Relaxed structures: P6/mmm LaGa2(10-12) on Cm B4C(010)

2 cells of LaGa2(10-12) on 2 of B4C(010), with [1-210] along [100]; the film is strained by +4.9% and −0.6% in the plane and −1.5% along its normal. The learned potential PET-MAD placed the film on the substrate, for up to three pairs of terminations. DFT then relaxed up to 6 Å on each side of the interface, with the rest of the substrate held and the rest of the film rigid, and the same atoms of each slab alone.

The slab of Cm B4C(010) alone (144 B and 36 C atoms), relaxed in r2SCAN+rVV10:
180
Lattice="-4.2107 7.6664 0 -5.8719 -7.6664 0 0 0 30.24" pbc="T T F"
B -8.148 0.156 6.633
B -3.107 0.155 6.633
B -8.437 1.666 6.882
B -3.396 1.666 6.882
B -9.61 0.518 7.262
B -4.569 0.518 7.262
B -7.966 -1.323 7.375
B -2.925 -1.323 7.375
B -7.037 1.213 7.726
B -1.996 1.214 7.726
C -7.85 2.494 8.027
C -2.809 2.494 8.027
C -5.767 0.466 8.118
C -0.726 0.466 8.118
B -2.971 -3.769 8.182
C -3.822 -2.376 8.179
B -6.437 -1.01 8.172
B -1.396 -1.01 8.172
B -2.14 3.897 8.182
C -2.992 5.29 8.179
B -5.477 -2.452 8.292
B -4.647 5.214 8.292
B -6.482 -3.641 9.056
B -7.948 -1.131 9.127
B -2.907 -1.131 9.127
B -5.651 4.025 9.056
B -5.859 -6.654 9.476
B -5.028 1.012 9.476
B -8.519 1.953 9.466
B -3.478 1.953 9.466
B -7.951 -2.816 9.635
B -2.909 -2.816 9.635
B -6.482 -1.926 9.643
B -5.651 5.741 9.643
B -5.857 -4.936 9.997
B -8.549 0.205 10.013
B -3.508 0.205 10.013
B -5.026 2.73 9.997
B -5.878 -7.653 10.923
B -4.303 -4.74 10.919
B -5.047 0.014 10.923
B -7.539 1.423 10.903
B -2.498 1.423 10.903
C -5.902 1.493 10.903
C -0.86 1.493 10.903
B -3.472 2.927 10.919
C -3.639 -3.299 10.961
B -4.714 -2.356 10.963
C -5.764 -1.384 10.952
C -2.809 4.367 10.961
B -3.884 5.31 10.963
C -4.933 6.282 10.952
B -5.842 -4.933 11.821
B -8.553 0.189 11.83
B -3.511 0.189 11.83
B -5.011 2.734 11.821
B -7.939 -2.817 12.281
B -2.897 -2.817 12.281
B -6.441 -1.911 12.294
B -8.547 1.923 12.344
B -3.506 1.923 12.344
B -5.611 5.756 12.294
B -5.833 -6.65 12.358
B -5.003 1.016 12.358
B -6.447 -3.645 12.808
B -7.947 -1.1 12.817
B -2.906 -1.1 12.817
B -5.617 4.022 12.808
B -2.936 -3.835 13.717
B -5.445 -2.415 13.717
C -3.792 -2.328 13.717
B -6.409 -0.895 13.717
B -1.368 -0.895 13.717
C -5.735 0.557 13.717
C -0.693 0.557 13.717
B -6.824 1.486 13.717
B -1.782 1.486 13.717
C -7.887 2.435 13.717
C -2.846 2.435 13.717
B -2.106 3.832 13.717
B -4.614 5.252 13.717
C -2.962 5.339 13.717
B -6.447 -3.645 14.626
B -7.947 -1.1 14.617
B -2.906 -1.1 14.617
B -5.617 4.022 14.626
B -5.833 -6.65 15.076
B -6.441 -1.911 15.139
B -5.003 1.016 15.076
B -8.547 1.923 15.09
B -3.506 1.923 15.09
B -5.611 5.756 15.139
B -7.939 -2.817 15.153
B -2.897 -2.817 15.153
B -5.842 -4.933 15.613
B -8.553 0.189 15.604
B -3.511 0.189 15.604
B -5.011 2.734 15.613
B -4.304 -4.728 16.513
C -3.629 -3.277 16.513
B -4.718 -2.347 16.513
C -5.782 -1.398 16.513
B -5.042 -0.002 16.513
B 0 -0.002 16.513
B -7.55 1.418 16.513
B -2.509 1.418 16.513
C -5.897 1.506 16.513
C -0.856 1.506 16.513
B -3.473 2.938 16.513
C -2.799 4.39 16.513
B -3.888 5.319 16.513
C -4.951 6.268 16.513
B -5.842 -4.933 17.413
B -8.553 0.189 17.421
B -3.511 0.189 17.421
B -5.011 2.734 17.413
B -5.833 -6.65 17.949
B -7.939 -2.817 17.872
B -2.897 -2.817 17.872
B -6.441 -1.911 17.886
B -5.003 1.016 17.949
B -8.547 1.923 17.935
B -3.506 1.923 17.935
B -5.611 5.756 17.886
B -6.447 -3.645 18.4
B -7.947 -1.1 18.408
B -2.906 -1.1 18.408
B -5.617 4.022 18.4
B -7.977 -3.815 19.316
B -2.936 -3.815 19.317
B -5.442 -2.405 19.326
C -3.793 -2.326 19.325
B -6.416 -0.905 19.315
B -1.375 -0.905 19.315
C -5.767 0.54 19.263
C -0.725 0.541 19.263
B -6.851 1.474 19.28
B -1.809 1.474 19.28
C -7.877 2.459 19.289
C -2.836 2.459 19.289
B -4.611 5.261 19.326
C -2.963 5.341 19.325
B -6.449 -3.62 20.219
B -7.957 -1.106 20.233
B -2.915 -1.106 20.233
B -5.618 4.046 20.219
B -5.852 -6.653 20.576
B -5.021 1.013 20.576
B -8.594 1.902 20.591
B -3.553 1.902 20.59
B -7.961 -2.812 20.775
B -2.919 -2.812 20.775
B -6.406 -1.888 20.773
B -5.575 5.778 20.773
B -5.836 -4.96 21.086
B -8.596 0.192 21.148
B -3.555 0.192 21.148
B -5.005 2.707 21.086
B -5.896 -7.606 22.046
B -5.066 0.061 22.046
B -7.603 1.366 21.957
C -5.96 1.447 22.04
B -2.562 1.366 21.957
C -0.919 1.447 22.04
B -4.355 -4.857 22.076
B -3.525 2.81 22.075
C -3.611 -3.369 22.169
C -5.701 -1.358 22.215
C -2.78 4.298 22.169
C -4.87 6.309 22.215
B -4.852 -2.632 22.667
B -4.022 5.035 22.667
B -5.932 -5.122 22.832
B -5.102 2.544 22.832
B -7.436 -3.459 23.043
B -6.605 4.207 23.043
B -6.299 -2.198 23.337
B -5.468 5.468 23.337
B -5.971 -3.668 23.676
B -5.141 3.999 23.676
